Relaxed structures from a DFT study of these cases:
- bis(diethylamino)silane adsorbed on a full inhibitor layer of (dimethylamino)trimethylsilane (bound by SiMe3(NMe2) → SiC5H14N* + ½ H2; 2.0 per nm²) on bare Mo(110)
- the reaction SiH2(NEt2)2 → SiH(NEt2)2* + H* (SiH2(NEt2)2 = bis(diethylamino)silane) at a full inhibitor layer of (dimethylamino)trimethylsilane (bound by SiMe3(NMe2) → SiC5H14N* + ½ H2; 2.0 per nm²) on bare Mo(110)
- the reaction SiH2(NEt2)2 → C8H21N2Si* + H* (by C-H scission; SiH2(NEt2)2 = bis(diethylamino)silane) at a full inhibitor layer of (dimethylamino)trimethylsilane (bound by SiMe3(NMe2) → SiC5H14N* + ½ H2; 2.0 per nm²) on bare Mo(110)
- the reaction [C5H14NSi]* + SiH2(NEt2)2 → NEt2* + [C5H14NSi]SiH2(NEt2)* (SiH2(NEt2)2 = bis(diethylamino)silane) at a full inhibitor layer of (dimethylamino)trimethylsilane (bound by SiMe3(NMe2) → SiC5H14N* + ½ H2; 2.0 per nm²) on bare Mo(110)
- bis(diethylamino)silane adsorbed on a full inhibitor layer of (dimethylamino)trimethylsilane (bound by SiMe3(NMe2) → SiC5H14N* + ½ H2; 2.0 per nm²), less one molecule per cell, on bare Mo(110)
- the reaction SiH2(NEt2)2 → SiH(NEt2)2* + H* (SiH2(NEt2)2 = bis(diethylamino)silane) at a full inhibitor layer of (dimethylamino)trimethylsilane (bound by SiMe3(NMe2) → SiC5H14N* + ½ H2; 2.0 per nm²), less one molecule per cell, on bare Mo(110)

They can include metastable forms and reference structures, such as a clean host or a free molecule. Learned potentials proposed many of the starting structures, and made any amorphous part.

A slab (C18H50Mo88N4Si3), relaxed in r2SCAN+rVV10 with the first 44 atoms held:
163
Lattice="12.9631 0 0 -6.1003 11.8623 0 0 0 25" pbc="T T F"
Mo 6.482 0 6
Mo 9.15 0.539 6
Mo 11.819 1.078 6
Mo 1.525 1.618 6
Mo 4.194 2.157 6
Mo 6.863 2.696 6
Mo 9.532 3.235 6
Mo -0.762 3.774 6
Mo 1.906 4.314 6
Mo 4.575 4.853 6
Mo 7.244 5.392 6
Mo -3.05 5.931 6
Mo -0.381 6.47 6
Mo 2.288 7.01 6
Mo 4.957 7.549 6
Mo 7.625 8.088 6
Mo -2.669 8.627 6
Mo 0 9.166 6
Mo 2.669 9.706 6
Mo 5.338 10.245 6
Mo -4.957 10.784 6
Mo -2.288 11.323 6
Mo 0 0 8.223
Mo 2.669 0.539 8.223
Mo 5.338 1.078 8.223
Mo 8.007 1.618 8.223
Mo 10.676 2.157 8.223
Mo 0.381 2.696 8.223
Mo 3.05 3.235 8.223
Mo 5.719 3.774 8.223
Mo 8.388 4.314 8.223
Mo -1.906 4.853 8.223
Mo 0.763 5.392 8.223
Mo 3.431 5.931 8.223
Mo 6.1 6.47 8.223
Mo 8.769 7.01 8.223
Mo -1.525 7.549 8.223
Mo 1.144 8.088 8.223
Mo 3.813 8.627 8.223
Mo 6.482 9.166 8.223
Mo -3.813 9.706 8.223
Mo -1.144 10.245 8.223
Mo 1.525 10.784 8.223
Mo 4.194 11.323 8.223
Mo 6.458 0.014 10.444
Mo -0.751 3.757 10.431
Mo 4.573 4.846 10.444
Mo 4.968 7.544 10.437
Mo 7.609 8.105 10.442
Mo 9.126 0.539 10.46
Mo 11.809 1.07 10.457
Mo 1.53 1.619 10.465
Mo 4.189 2.135 10.454
Mo 6.879 2.712 10.467
Mo 9.537 3.236 10.461
Mo 1.894 4.317 10.456
Mo 7.252 5.401 10.474
Mo 9.9 5.926 10.466
Mo -0.383 6.468 10.462
Mo 2.295 7.022 10.466
Mo -2.676 8.621 10.469
Mo 0.001 9.17 10.465
Mo 2.681 9.725 10.473
Mo 5.325 10.235 10.471
Mo -4.942 10.801 10.471
Mo -2.295 11.315 10.452
Mo 6.139 6.462 12.55
Mo 0.019 0.042 12.595
Mo 5.344 1.074 12.564
Mo 8.02 1.628 12.584
Mo 10.675 2.185 12.597
Mo 0.367 2.68 12.628
Mo 3.035 3.298 12.574
Mo 5.704 3.775 12.577
Mo -1.95 4.822 12.571
Mo 0.794 5.401 12.605
Mo 3.469 5.953 12.572
Mo 8.821 6.97 12.628
Mo -1.506 7.57 12.633
Mo 1.111 8.05 12.634
Mo 6.52 9.175 12.579
Mo -3.797 9.712 12.596
Mo -1.16 10.205 12.611
Mo 2.634 0.547 12.733
Mo 3.839 8.574 12.659
Mo 1.521 10.753 12.67
Mo 4.233 11.389 12.702
Mo 8.311 4.287 12.766
H 0.403 9.67 13.743
C -2.537 6.36 14.314
C 1.457 3.493 14.427
H 2.577 3.716 14.527
H -1.857 5.427 14.456
H 4.33 11.252 14.593
Si 2.985 10.302 14.671
H -1.854 7.144 14.754
H 5.803 9.522 14.814
H 1.037 4.414 14.889
H 4.084 5.937 14.972
N 3.874 8.714 14.971
H 4.754 0.746 15.087
N 2.641 0.873 15.15
N 8.256 4.522 15.189
H 12.387 0.5 15.277
H 4.133 2.385 15.288
H 8.104 2.433 15.313
H 6.243 3.882 15.276
H 6.461 5.641 15.273
H 2.14 7.601 15.285
H 5.725 7.862 15.415
H 9.754 3.043 15.456
C 5.251 8.843 15.491
H -2.899 10.728 15.485
H -4.645 11.006 15.479
C 3.977 1.346 15.579
H 7.793 7.893 15.557
Si 1.377 2.082 15.657
C 8.719 3.232 15.741
C 6.867 4.703 15.654
Si 9.294 5.922 15.712
C 3.111 7.728 15.775
H -0.347 11.073 15.82
C -3.687 11.421 15.796
C 3.747 6.361 15.934
C -0.244 1.228 16.021
H 11.934 1.99 16.072
H 1.041 9.119 16.194
H 9.532 0.634 16.297
N 2.359 10.728 16.25
H 3.011 5.675 16.357
C 8.325 7.375 16.355
H 7.826 0.838 16.648
H 4.614 6.375 16.598
H 4.103 1.242 16.665
C 8.687 0.18 16.824
H 8.62 3.201 16.835
H 6.809 4.701 16.754
H -3.908 8.08 16.769
H 2.929 8.144 16.771
C 1.216 10.004 16.807
C -0.088 10.78 16.838
H -1.928 4.522 16.86
C 5.395 9.402 16.9
H -3.665 11.511 16.894
H -0.188 0.735 16.998
H 4.98 10.407 16.96
C -2.604 5.332 17.144
H 7.629 7.111 17.155
H 6.455 9.45 17.158
H -0.889 10.147 17.229
C 1.9 2.766 17.335
H 2.815 3.36 17.292
H -1.987 6.172 17.476
H -0.037 11.676 17.46
H 4.893 8.781 17.646
H 1.101 3.418 17.704
H 1.461 9.64 17.816
H 9.771 4.998 18.002
H 2.041 1.978 18.08
C 8.977 0.149 18.322
H 3.733 11.374 18.548
H 9.196 1.158 18.681
H 2.022 11.638 18.889

A slab (C18H50Mo88N4Si3), relaxed in r2SCAN+rVV10 with the first 44 atoms held:
163
Lattice="12.9631 0 0 -6.1003 11.8623 0 0 0 25" pbc="T T F"
Mo 6.482 0 6
Mo 9.15 0.539 6
Mo 11.819 1.078 6
Mo 1.525 1.618 6
Mo 4.194 2.157 6
Mo 6.863 2.696 6
Mo 9.532 3.235 6
Mo -0.762 3.774 6
Mo 1.906 4.314 6
Mo 4.575 4.853 6
Mo 7.244 5.392 6
Mo -3.05 5.931 6
Mo -0.381 6.47 6
Mo 2.288 7.01 6
Mo 4.957 7.549 6
Mo 7.625 8.088 6
Mo -2.669 8.627 6
Mo 0 9.166 6
Mo 2.669 9.706 6
Mo 5.338 10.245 6
Mo -4.957 10.784 6
Mo -2.288 11.323 6
Mo 0 0 8.223
Mo 2.669 0.539 8.223
Mo 5.338 1.078 8.223
Mo 8.007 1.618 8.223
Mo 10.676 2.157 8.223
Mo 0.381 2.696 8.223
Mo 3.05 3.235 8.223
Mo 5.719 3.774 8.223
Mo 8.388 4.314 8.223
Mo -1.906 4.853 8.223
Mo 0.763 5.392 8.223
Mo 3.431 5.931 8.223
Mo 6.1 6.47 8.223
Mo 8.769 7.01 8.223
Mo -1.525 7.549 8.223
Mo 1.144 8.088 8.223
Mo 3.813 8.627 8.223
Mo 6.482 9.166 8.223
Mo -3.813 9.706 8.223
Mo -1.144 10.245 8.223
Mo 1.525 10.784 8.223
Mo 4.194 11.323 8.223
Mo 6.476 0.021 10.433
Mo -0.763 3.749 10.432
Mo 4.977 7.538 10.436
Mo 7.604 8.102 10.428
Mo 9.15 0.535 10.462
Mo 11.816 1.085 10.456
Mo 1.532 1.621 10.471
Mo 4.192 2.144 10.471
Mo 6.873 2.711 10.469
Mo 9.532 3.236 10.458
Mo 1.903 4.31 10.466
Mo 4.565 4.844 10.462
Mo 7.243 5.399 10.473
Mo 9.892 5.914 10.46
Mo -0.373 6.474 10.478
Mo 2.296 7.027 10.463
Mo -2.674 8.611 10.459
Mo 0.004 9.179 10.482
Mo 2.666 9.697 10.451
Mo 5.331 10.241 10.465
Mo -4.945 10.796 10.458
Mo -2.28 11.322 10.467
Mo -1.146 10.204 12.548
Mo 5.358 1.087 12.601
Mo 8.034 1.634 12.575
Mo 10.681 2.152 12.605
Mo 0.375 2.665 12.632
Mo 5.694 3.783 12.584
Mo -1.957 4.843 12.567
Mo 0.756 5.428 12.551
Mo 3.432 5.936 12.567
Mo 6.113 6.474 12.579
Mo 8.793 6.964 12.604
Mo -1.544 7.576 12.631
Mo 6.523 9.18 12.579
Mo -3.818 9.692 12.583
Mo 4.242 11.352 12.611
Mo -6.094 11.86 12.601
Mo 2.665 0.492 12.7
Mo 3 3.271 12.661
Mo 1.071 8.033 12.748
Mo 3.834 8.629 12.653
Mo 1.556 10.805 12.653
Mo 8.316 4.246 12.783
C -2.702 6.392 14.321
H 3.718 8.328 14.445
H -2.1 5.428 14.513
H 1.432 10.815 14.472
C 1.748 3.112 14.562
H 0.633 3.308 14.624
Si 2.562 9.566 14.634
H 5.136 0.085 14.686
H -2.033 7.15 14.795
H 2.152 4.075 14.913
H 4.72 1.818 14.979
N 3.082 0.474 15.09
H 0.246 5.762 15.117
N 1.277 8.33 15.123
N 8.381 4.343 15.194
H 6.684 7.123 15.233
H -2.63 10.266 15.225
C 4.507 0.784 15.284
H 2.582 6.707 15.315
H -0.136 9.852 15.287
H 8.989 2.335 15.38
H 10.322 3.485 15.408
H 6.301 4.751 15.369
H 6.756 3.047 15.513
H -4.318 10.719 15.508
H 8.736 0.286 15.604
H -0.077 0.482 15.626
Si 8.947 6.014 15.605
H -0.768 8.268 15.641
C 9.297 3.317 15.746
C -3.284 11.015 15.692
Si 2.048 1.784 15.801
C 7.048 4.068 15.777
C 0.096 8.918 15.804
C 1.744 7.137 15.871
C 7.511 7.159 15.946
H 7.878 8.189 15.931
C 0.675 6.081 16.078
H 6.004 10.05 16.111
N 3.267 10.246 16.074
H 10.373 0.236 16.207
H 4.828 0.657 16.327
C 0.464 1.016 16.412
C 3.269 11.672 16.356
H 4.152 8.42 16.506
H 1.107 5.205 16.566
H -0.149 6.438 16.697
H -0.193 1.818 16.763
H 9.268 3.318 16.843
H 2.131 7.45 16.849
H -3.09 11.022 16.776
H 7.07 4.156 16.874
H 7.123 6.951 16.95
C 4.109 9.424 16.935
H 3.814 3.091 17.01
C 5.533 9.937 17.092
H 0.634 0.33 17.245
H -2.22 5.327 17.233
C 2.953 2.48 17.293
C 9.841 5.939 17.262
C 0.26 9.185 17.297
H -2.823 6.956 17.537
H 1.184 9.725 17.497
H -0.578 9.796 17.642
H 5.563 10.903 17.597
C 8.867 0.176 17.75
H 6.12 9.231 17.684
H 8.969 1.251 17.914
H 2.265 3.121 17.851
H 0.261 8.269 17.889
H 3.651 9.312 17.931
H 1.714 11.777 17.874
H 3.298 1.704 17.981
H 9.199 5.565 18.066
H 3.335 11.533 18.534

A slab (C18H50Mo88N4Si3), relaxed in r2SCAN+rVV10 with the first 44 atoms held:
163
Lattice="12.9631 0 0 -6.1003 11.8623 0 0 0 25" pbc="T T F"
Mo 6.482 0 6
Mo 9.15 0.539 6
Mo 11.819 1.078 6
Mo 1.525 1.618 6
Mo 4.194 2.157 6
Mo 6.863 2.696 6
Mo 9.532 3.235 6
Mo -0.762 3.774 6
Mo 1.906 4.314 6
Mo 4.575 4.853 6
Mo 7.244 5.392 6
Mo -3.05 5.931 6
Mo -0.381 6.47 6
Mo 2.288 7.01 6
Mo 4.957 7.549 6
Mo 7.625 8.088 6
Mo -2.669 8.627 6
Mo 0 9.166 6
Mo 2.669 9.706 6
Mo 5.338 10.245 6
Mo -4.957 10.784 6
Mo -2.288 11.323 6
Mo 0 0 8.223
Mo 2.669 0.539 8.223
Mo 5.338 1.078 8.223
Mo 8.007 1.618 8.223
Mo 10.676 2.157 8.223
Mo 0.381 2.696 8.223
Mo 3.05 3.235 8.223
Mo 5.719 3.774 8.223
Mo 8.388 4.314 8.223
Mo -1.906 4.853 8.223
Mo 0.763 5.392 8.223
Mo 3.431 5.931 8.223
Mo 6.1 6.47 8.223
Mo 8.769 7.01 8.223
Mo -1.525 7.549 8.223
Mo 1.144 8.088 8.223
Mo 3.813 8.627 8.223
Mo 6.482 9.166 8.223
Mo -3.813 9.706 8.223
Mo -1.144 10.245 8.223
Mo 1.525 10.784 8.223
Mo 4.194 11.323 8.223
Mo 6.468 0.021 10.434
Mo -0.756 3.752 10.431
Mo 4.982 7.539 10.428
Mo 7.605 8.104 10.427
Mo 9.145 0.535 10.46
Mo 11.815 1.084 10.457
Mo 1.531 1.617 10.471
Mo 4.194 2.135 10.456
Mo 6.874 2.717 10.465
Mo 9.537 3.234 10.457
Mo 1.899 4.312 10.456
Mo 4.572 4.848 10.454
Mo 7.256 5.401 10.465
Mo 9.894 5.919 10.461
Mo -0.371 6.476 10.483
Mo 2.297 7.018 10.469
Mo -2.672 8.612 10.465
Mo 0.008 9.17 10.484
Mo 2.662 9.695 10.454
Mo 5.327 10.242 10.467
Mo -4.943 10.798 10.461
Mo -2.282 11.312 10.459
Mo 0.009 0.029 12.586
Mo 5.32 1.087 12.575
Mo 8.019 1.638 12.573
Mo 10.679 2.16 12.598
Mo 3.04 3.295 12.583
Mo 5.683 3.795 12.578
Mo -1.95 4.829 12.569
Mo 0.791 5.398 12.585
Mo 3.436 5.962 12.601
Mo 6.11 6.517 12.588
Mo 8.8 6.972 12.617
Mo -1.539 7.559 12.631
Mo 6.523 9.2 12.584
Mo -3.804 9.703 12.585
Mo -1.155 10.211 12.572
Mo 1.543 10.827 12.624
Mo 4.244 11.348 12.616
Mo 2.647 0.517 12.723
Mo 0.406 2.666 12.659
Mo 3.811 8.645 12.675
Mo 8.311 4.257 12.752
Mo 1.078 8.031 12.776
H 4.512 7.117 13.727
C -2.69 6.347 14.328
C 1.602 3.359 14.481
H 2.689 3.723 14.538
H -2.058 5.395 14.502
H 1.503 10.869 14.474
Si 2.53 9.583 14.624
H -2.037 7.111 14.811
H 1.096 4.23 14.929
H 4.861 0.275 14.991
H -0.389 9.813 14.967
N 2.785 0.687 15.13
N 1.162 8.427 15.114
H 4.452 2.003 15.161
N 8.338 4.283 15.161
H 8.796 2.225 15.292
H 6.288 4.829 15.331
H 6.82 7.166 15.314
H 6.625 3.092 15.434
H 10.206 3.281 15.353
H 2.431 6.805 15.422
H -2.953 10.485 15.391
H 12.505 0.648 15.474
C 4.187 0.995 15.49
H -0.004 5.989 15.525
H -4.659 10.944 15.485
Si 8.999 5.907 15.626
Si 1.658 1.993 15.732
C 9.171 3.175 15.687
C 6.982 4.085 15.726
H -0.844 8.306 15.726
C -0.049 9.056 15.686
H 6.039 10.051 15.653
C -3.649 11.25 15.757
C 7.644 7.118 16.029
C 1.642 7.32 15.979
H 8.09 8.117 16.043
H 8.427 0.086 16.146
N 3.283 10.115 16.109
H 10.165 0.223 16.248
C 0 1.303 16.218
H 4.346 8.334 16.157
H -0.675 2.158 16.343
C 0.569 6.33 16.394
H 4.358 0.91 16.571
C 3.209 11.485 16.597
C 4.32 9.281 16.708
C 5.711 9.893 16.687
H 9.139 3.139 16.784
H 6.998 4.143 16.825
H 1.038 5.46 16.858
H 2.106 7.74 16.881
H -3.564 11.307 16.854
H 7.244 6.909 17.028
C 0.095 9.718 17.049
H 0.739 10.593 16.996
H -0.129 6.752 17.119
H 0.062 0.781 17.176
H 3.304 3.242 17.176
H -2.157 5.067 17.172
H 6.422 9.234 17.185
H 5.73 10.855 17.197
C 2.402 2.646 17.335
C 9.924 5.706 17.253
H -0.892 10.043 17.39
H -2.701 6.695 17.579
H 4.049 9.032 17.746
H 1.664 3.289 17.824
H 0.503 9.041 17.802
H 2.645 1.847 18.042
H 9.283 5.309 18.045
C 3.117 11.599 18.116
H 9.035 0.775 18.399
H 2.304 10.988 18.512
H 4.039 11.283 18.606
